Relaxed structures: Sr0.5Ca0.5SnO3/K0.5Ag0.5TaO3 on Sr0.5Ca0.5SnO3(001)

Each layer is strained to the substrate's lattice, and an alloy is one ordered cell. In a superlattice, the layers' middles were held while the interfaces relaxed.

Bulk K0.5Ag0.5TaO3, strained in its (001) plane, started from a⁻a⁻c⁻ tilts (K0.5Ag0.5TaO3), relaxed in r2SCAN:
{"group": "P2/c", "cell": {"a": 5.658, "b": 5.658, "c": 7.925, "beta": 90.0}, "sites": [["Ag", "2f", 0.5, 0.0001, 0.75], ["K", "2e", 0, 0.5, 0.25], ["O", "2e", 0, 0, 0.25], ["O", "2f", 0.5, 0.5, 0.25], ["O", "4g", 0.2499, 0.2501, 0], ["O", "4g", 0.25, 0.25, 0.5], ["Ta", "2a", 0, 0, 0], ["Ta", "2b", 0.5, 0.5, 0]]}

A superlattice of the two layers (6 Ag, 6 Ca, 5 K, 72 O, 13 Sn, 7 Sr and 11 Ta atoms), relaxed in r2SCAN:
120
Lattice="5.658 0 0 0 5.658 0 0 0 47.837" pbc="T T T"
Ta 5.651 0.004 0.023
O 4.124 1.192 0.018
Sn 2.854 2.833 0.008
O 4.518 4.037 0.213
O 0.151 0.1 1.971
Ag 0.048 2.826 2.012
O 2.598 2.781 2.017
K 2.859 5.624 2.003
O 4.222 1.405 3.923
Ta 2.898 2.818 3.948
O 4.244 4.242 3.883
Ta 0.081 0.001 3.981
O 1.409 4.267 4.014
O 1.391 1.426 4.077
O 2.861 2.845 5.944
K 2.853 5.655 5.95
Ag 0.034 2.831 5.953
O 5.615 5.645 5.95
Ta 0 0 7.926
O 1.415 1.414 7.926
O 4.244 1.415 7.926
Ta 2.829 2.829 7.926
O 1.414 4.243 7.926
O 4.243 4.244 7.925
K 2.829 0 9.907
O 5.657 0 9.907
Ag 0.001 2.829 9.907
O 2.831 2.829 9.907
Ta 0 0 11.888
O 1.415 1.414 11.888
O 4.244 1.415 11.889
Ta 2.829 2.829 11.888
O 1.414 4.243 11.888
O 4.243 4.244 11.889
O 0.001 0 13.87
K 2.829 0 13.87
O 2.827 2.829 13.87
Ag 5.657 2.829 13.87
Ta 0.067 0.009 15.846
O 1.399 1.42 15.788
Ta 2.886 2.828 15.848
O 1.402 4.248 15.828
O 4.227 1.414 15.871
O 4.23 4.244 15.9
K 2.844 0.013 17.8
O 0.093 0.058 17.829
O 2.676 2.78 17.824
Ag 0.053 2.859 17.8
O 4.352 4.137 19.574
Ta 5.655 0.061 19.811
O 4.164 1.292 19.764
Ta 2.869 2.908 19.803
O 1.553 4.332 19.904
O 1.399 1.423 19.986
O 3.134 2.898 21.736
O 5.401 5.46 21.733
Sr 2.812 0.131 21.819
Ag 5.637 2.898 21.886
O 1.191 1.632 23.408
O 1.728 4.539 23.639
Sn 2.819 2.829 23.805
Sn 0.016 5.626 23.798
O 4 1.161 23.972
O 4.478 4.005 24.234
O 0.38 0.261 25.806
Ca 5.63 2.615 25.802
O 2.327 2.818 25.811
Sr 2.868 5.483 25.797
O 4.517 3.98 27.408
O 4.004 1.18 27.539
Sn 0.001 0.004 27.809
Sn 2.836 2.831 27.811
O 1.662 4.484 28.077
O 1.154 1.677 28.219
Sr 2.794 0.202 29.805
O 3.354 2.794 29.814
Ca 0.044 3.055 29.806
O 5.247 5.414 29.812
O 1.151 1.674 31.406
O 1.654 4.477 31.518
Sn 0 0 31.812
Sn 2.829 2.829 31.812
O 4.004 1.181 32.105
O 4.507 3.984 32.217
O 0.416 0.24 33.815
Ca 5.612 2.601 33.815
O 2.303 2.872 33.815
Sr 2.865 5.456 33.815
O 4.507 3.984 35.412
O 4.004 1.181 35.524
Sn 0 0 35.818
Sn 2.829 2.829 35.818
O 1.654 4.477 36.111
O 1.151 1.674 36.224
Sr 2.793 0.202 37.821
O 3.355 2.786 37.821
Ca 0.046 3.057 37.821
O 5.242 5.418 37.821
O 1.149 1.676 39.418
O 1.655 4.479 39.544
Sn 5.656 0.003 39.824
Sn 2.83 2.827 39.823
O 4.002 1.18 40.118
O 4.506 3.985 40.236
O 0.404 0.251 41.83
Ca 5.615 2.609 41.832
O 2.309 2.849 41.829
Sr 2.864 5.453 41.834
O 4.504 3.974 43.441
O 3.986 1.156 43.594
Sn 2.814 2.817 43.833
Sn 0.004 5.648 43.831
O 1.663 4.486 44.082
O 1.135 1.675 44.262
Sr 2.816 0.136 45.836
O 3.302 2.855 45.831
Ca 0.015 3.01 45.91
O 5.336 5.429 45.861
O 1.258 1.513 47.476
O 1.553 4.4 47.573
